Relaxed structures: I4/mmm TiAl3(101) on P63/mmc LiNbO2(0001)

4 cells of TiAl3(101) on 10 of LiNbO2(0001), with [13-1] along [4-510]; the film is strained by +3.8% and −2.1% in the plane and −0.2% along its normal. The learned potential PET-MAD placed the film on the substrate, for up to three pairs of terminations. DFT then relaxed up to 6 Å on each side of the interface, with the rest of the substrate held and the rest of the film rigid, and the same atoms of each slab alone.

The interface (48 Al, 40 Li, 40 Nb, 80 O and 16 Ti atoms), relaxed in r2SCAN+rVV10:
224
Lattice="-1.4481 -7.5244 0 8.6884 -5.0163 0 0 0 48" pbc="T T F"
Li 5.837 -10.01 6.603
Li -1.404 -7.502 6.603
Li 4.388 -7.502 6.603
Li 2.94 -4.994 6.603
Li 1.492 -2.486 6.603
O 5.822 -11.689 7.437
O 4.374 -9.181 7.437
O 2.926 -6.673 7.437
O 1.478 -4.165 7.437
O 0.03 -1.656 7.437
O 7.221 -9.209 7.51
O -0.019 -6.701 7.51
O 5.773 -6.701 7.51
O 4.325 -4.193 7.51
O 2.877 -1.685 7.51
Nb 7.253 -10.864 8.823
Nb 0.013 -8.356 8.823
Nb 2.886 -8.367 8.761
Nb 5.805 -8.356 8.823
Nb 1.438 -5.859 8.761
Nb 7.23 -5.859 8.761
Nb 4.357 -5.847 8.823
Nb -0.01 -3.351 8.761
Nb 5.782 -3.351 8.761
Nb 2.909 -3.339 8.823
O 1.465 -9.188 10.135
O 4.333 -9.203 10.1
O 7.257 -9.188 10.135
O 0.017 -6.68 10.135
O 2.885 -6.695 10.1
O 5.809 -6.68 10.135
O 1.437 -4.187 10.1
O 4.361 -4.172 10.135
O 7.229 -4.187 10.1
O -0.012 -1.679 10.1
Li 2.909 -10.027 11.367
Li 5.793 -10.038 11.374
Li 1.461 -7.519 11.367
Li 4.345 -7.53 11.374
Li 7.253 -7.519 11.367
Li 0.013 -5.011 11.367
Li 2.896 -5.022 11.374
Li 5.805 -5.011 11.367
Li 1.448 -2.514 11.374
Li 0 -0.006 11.374
O 7.24 -10.869 12.638
O 2.896 -8.361 12.638
O 5.792 -8.36 12.638
O 1.448 -5.852 12.638
O 4.344 -5.852 12.638
O 7.24 -5.852 12.638
O 0 -3.344 12.638
O 2.896 -3.344 12.638
O 5.792 -3.344 12.638
O 1.448 -0.836 12.638
Nb 4.344 -9.197 13.962
Nb 7.24 -9.196 13.962
Nb 0 -6.688 13.962
Nb 2.896 -6.688 13.962
Nb 5.792 -6.688 13.962
Nb 1.448 -4.18 13.962
Nb 4.344 -4.18 13.962
Nb 7.24 -4.18 13.962
Nb 0 -1.672 13.962
Nb 2.896 -1.672 13.962
O 7.24 -10.869 15.285
O 2.896 -8.361 15.285
O 5.792 -8.36 15.285
O 1.448 -5.852 15.285
O 4.344 -5.852 15.285
O 7.24 -5.852 15.285
O 0 -3.344 15.285
O 2.896 -3.344 15.285
O 5.792 -3.344 15.285
O 1.448 -0.836 15.285
Li 5.792 -10.033 16.553
Li 1.448 -7.524 16.553
Li 4.344 -7.524 16.553
Li 7.24 -7.524 16.553
Li 0 -5.016 16.553
Li 2.896 -5.016 16.553
Li 5.792 -5.016 16.553
Li 1.448 -2.508 16.553
Li 4.344 -2.508 16.553
Li 0 0 16.553
O 4.344 -9.197 17.821
O 7.24 -9.196 17.821
O 0 -6.688 17.821
O 2.896 -6.688 17.821
O 5.792 -6.688 17.821
O 1.448 -4.18 17.821
O 4.344 -4.18 17.821
O 7.24 -4.18 17.821
O 0 -1.672 17.821
O 2.896 -1.672 17.821
Nb 7.24 -10.869 19.145
Nb 2.896 -8.361 19.145
Nb 5.792 -8.36 19.145
Nb 1.448 -5.852 19.145
Nb 4.344 -5.852 19.145
Nb 7.24 -5.852 19.145
Nb 0 -3.344 19.145
Nb 2.896 -3.344 19.145
Nb 5.792 -3.344 19.145
Nb 1.448 -0.836 19.145
O 4.344 -9.197 20.469
O 7.24 -9.196 20.469
O 0 -6.688 20.469
O 2.896 -6.688 20.469
O 5.792 -6.688 20.469
O 1.448 -4.18 20.469
O 4.344 -4.18 20.469
O 7.24 -4.18 20.469
O 0 -1.672 20.469
O 2.896 -1.672 20.469
Li 7.231 -12.529 21.732
Li 2.907 -10.028 21.745
Li 1.453 -7.516 21.739
Li 4.34 -7.53 21.75
Li 7.234 -7.528 21.73
Li 0.002 -5.006 21.741
Li 2.894 -5.021 21.741
Li 5.8 -5.016 21.749
Li 1.449 -2.514 21.725
Li 5.785 -10.033 21.752
O 4.353 -10.86 23.029
O 7.231 -10.858 23.004
O 2.906 -8.356 23.019
O 5.781 -8.367 23.003
O 0.001 -8.348 22.972
O 4.345 -5.859 23.005
O 1.459 -5.847 23.012
O 7.23 -5.831 22.997
O 0.004 -3.352 22.988
O 2.895 -3.347 22.988
Nb 7.233 -9.178 24.324
Nb -0.009 -6.679 24.304
Nb 2.908 -6.678 24.345
Nb 5.797 -6.7 24.321
Nb 1.461 -4.166 24.331
Nb 4.34 -4.182 24.314
Nb 0 -1.664 24.273
Nb 2.884 -1.67 24.296
Nb 5.808 -11.685 24.356
Nb 4.35 -9.19 24.365
O 7.284 -10.845 25.589
O 2.849 -8.385 25.639
O 5.806 -8.352 25.554
O 1.415 -5.854 25.638
O 7.263 -5.867 25.616
O 4.368 -5.838 25.591
O 0.003 -3.314 25.611
O 2.907 -3.328 25.568
O 1.436 -0.834 25.602
O 5.748 -3.372 25.67
Li 1.558 -7.446 26.642
Li 5.804 -5.164 26.674
Li -0.029 -4.977 26.725
Li 4.158 -2.516 26.73
Li -0.013 -1.591 26.808
Al 4.615 -10.672 28.741
Al 7.311 -8.168 28.723
Al 3.087 -5.572 28.656
Al 0.202 -8.167 28.826
Al 1.179 -3.182 29.435
Al 7.056 -10.716 29.463
Al 2.693 -8.132 29.458
Al 5.538 -5.683 29.517
Ti 3.804 -3.4 30.232
Ti 5.227 -8.458 30.317
Ti 8.12 -5.956 30.254
Ti 0.914 -5.92 30.254
Al 7.897 -8.781 31.235
Al 3.543 -6.254 31.222
Al 6.46 -3.762 31.251
Al 2.116 -1.268 31.264
Al 1.883 -4.086 32.046
Al 3.324 -9.113 32.064
Al -1.008 -6.607 32.054
Al 6.223 -6.604 32.07
Al 5.964 -9.383 32.937
Al 1.617 -6.865 32.932
Al 4.511 -4.366 32.93
Al 0.161 -1.861 32.931
Ti 4.26 -7.203 33.798
Ti -0.079 -4.695 33.8
Ti 7.159 -4.695 33.8
Ti 2.812 -2.187 33.799
Al 4.003 -10.029 34.677
Al -0.341 -7.521 34.677
Al 6.899 -7.521 34.677
Al 2.555 -5.013 34.677
Al 6.663 -10.334 35.544
Al 2.319 -7.826 35.544
Al 5.215 -5.318 35.544
Al 0.871 -2.81 35.544
Al 4.984 -8.135 36.413
Al 0.64 -5.627 36.413
Al 7.881 -5.627 36.413
Al 3.536 -3.119 36.413
Ti 4.736 -10.975 37.271
Ti 0.392 -8.467 37.271
Ti 7.633 -8.467 37.271
Ti 3.288 -5.959 37.271
Al 7.382 -11.307 38.148
Al 3.038 -8.799 38.148
Al 5.934 -6.291 38.148
Al 1.59 -3.783 38.148
Al 5.694 -9.102 38.981
Al 1.35 -6.594 38.981
Al 4.246 -4.086 38.981
Al -0.098 -1.578 38.981
Al 4.038 -6.939 39.911
Al -0.306 -4.431 39.911
Al 6.934 -4.431 39.911
Al 2.59 -1.923 39.911
Ti 3.771 -9.771 40.733
Ti -0.573 -7.263 40.733
Ti 6.667 -7.263 40.733
Ti 2.323 -4.755 40.733
Al 6.381 -9.995 41.511
Al 2.036 -7.486 41.511
Al 4.933 -4.978 41.511
Al 0.588 -2.47 41.511

The strained slab of I4/mmm TiAl3(101) alone (48 Al and 16 Ti atoms), relaxed in r2SCAN+rVV10:
64
Lattice="-1.4481 -7.5244 0 8.6884 -5.0163 0 0 0 25.92" pbc="T T F"
Al 4.525 -10.633 6.556
Al 0.179 -8.119 6.556
Al 7.42 -8.122 6.556
Al 3.076 -5.614 6.556
Al 7.029 -10.691 7.269
Al 2.683 -8.183 7.269
Al 5.58 -5.676 7.269
Al 1.236 -3.165 7.269
Ti 5.26 -8.456 8.115
Ti 0.916 -5.947 8.115
Ti 8.156 -5.947 8.115
Ti 3.812 -3.439 8.115
Al 7.92 -8.788 9.06
Al 3.575 -6.28 9.06
Al 6.472 -3.772 9.06
Al 2.127 -1.264 9.06
Al 3.343 -9.113 9.884
Al -1.001 -6.604 9.884
Al 6.239 -6.605 9.884
Al 1.895 -4.096 9.884
Al 5.983 -9.397 10.76
Al 1.639 -6.889 10.76
Al 4.535 -4.381 10.76
Al 0.191 -1.873 10.76
Ti 4.286 -7.219 11.629
Ti -0.058 -4.711 11.629
Ti 7.183 -4.711 11.629
Ti 2.838 -2.203 11.629
Al 4.031 -10.051 12.503
Al -0.313 -7.542 12.503
Al 6.927 -7.543 12.503
Al 2.583 -5.034 12.503
Al 6.692 -10.356 13.37
Al 2.348 -7.848 13.37
Al 5.244 -5.339 13.37
Al 0.899 -2.831 13.37
Al 5.013 -8.157 14.239
Al 0.668 -5.648 14.239
Al 7.909 -5.648 14.239
Al 3.565 -3.14 14.239
Ti 4.765 -10.997 15.097
Ti 0.42 -8.489 15.097
Ti 7.661 -8.489 15.097
Ti 3.316 -5.981 15.097
Al 7.41 -11.329 15.973
Al 3.066 -8.821 15.973
Al 5.962 -6.313 15.973
Al 1.618 -3.804 15.973
Al 5.722 -9.124 16.807
Al 1.378 -6.616 16.807
Al 4.274 -4.108 16.807
Al -0.07 -1.599 16.807
Al 4.066 -6.96 17.737
Al -0.278 -4.452 17.737
Al 6.962 -4.452 17.737
Al 2.618 -1.944 17.737
Ti 3.799 -9.792 18.558
Ti -0.545 -7.284 18.558
Ti 6.695 -7.284 18.558
Ti 2.351 -4.776 18.558
Al 6.409 -10.016 19.336
Al 2.065 -7.508 19.336
Al 4.961 -5 19.336
Al 0.617 -2.492 19.336

The strained slab of I4/mmm TiAl3(101) alone (48 Al and 16 Ti atoms), relaxed in r2SCAN+rVV10:
64
Lattice="-1.4481 -7.5244 0 8.6884 -5.0163 0 0 0 25.92" pbc="T T F"
Al 5.009 -8.713 6.537
Al 0.665 -6.205 6.537
Al 7.905 -6.205 6.537
Al 3.561 -3.697 6.537
Ti 6.74 -11.025 7.288
Ti 2.396 -8.517 7.288
Ti 5.292 -6.008 7.288
Ti 0.947 -3.501 7.288
Al 4.102 -10.663 8.142
Al -0.242 -8.155 8.142
Al 6.998 -8.155 8.142
Al 2.654 -5.646 8.142
Al 4.319 -7.832 9.059
Al -0.025 -5.324 9.059
Al 7.215 -5.324 9.059
Al 2.871 -2.816 9.059
Al 6.016 -10.05 9.918
Al 1.672 -7.542 9.918
Al 4.568 -5.034 9.918
Al 0.224 -2.526 9.918
Ti 3.37 -9.716 10.804
Ti -0.974 -7.207 10.804
Ti 6.266 -7.207 10.804
Ti 1.922 -4.699 10.804
Al 3.618 -6.882 11.671
Al -0.727 -4.374 11.671
Al 6.514 -4.374 11.671
Al 2.17 -1.866 11.671
Al 5.309 -9.079 12.541
Al 0.965 -6.571 12.541
Al 8.205 -6.571 12.541
Al 3.861 -4.063 12.541
Al 6.988 -11.278 13.41
Al 2.644 -8.77 13.41
Al 5.54 -6.262 13.41
Al 1.196 -3.754 13.41
Ti 7.236 -8.447 14.283
Ti 2.892 -5.939 14.283
Ti 5.788 -3.431 14.283
Ti 1.444 -0.923 14.283
Al 4.587 -8.116 15.14
Al 0.243 -5.608 15.14
Al 7.484 -5.608 15.14
Al 3.139 -3.1 15.14
Al 6.282 -10.329 15.999
Al 1.937 -7.821 15.999
Al 4.833 -5.313 15.999
Al 0.489 -2.805 15.999
Al 3.624 -10.015 16.836
Al -0.72 -7.506 16.836
Al 6.521 -7.506 16.836
Al 2.176 -4.998 16.836
Ti 3.857 -7.178 17.762
Ti -0.488 -4.669 17.762
Ti 6.753 -4.67 17.762
Ti 2.409 -2.161 17.762
Al 5.628 -9.407 18.599
Al 1.284 -6.899 18.599
Al 4.18 -4.391 18.599
Al -0.164 -1.883 18.599
Al 3.113 -9.339 19.333
Al -1.231 -6.831 19.333
Al 6.009 -6.831 19.333
Al 1.665 -4.323 19.333
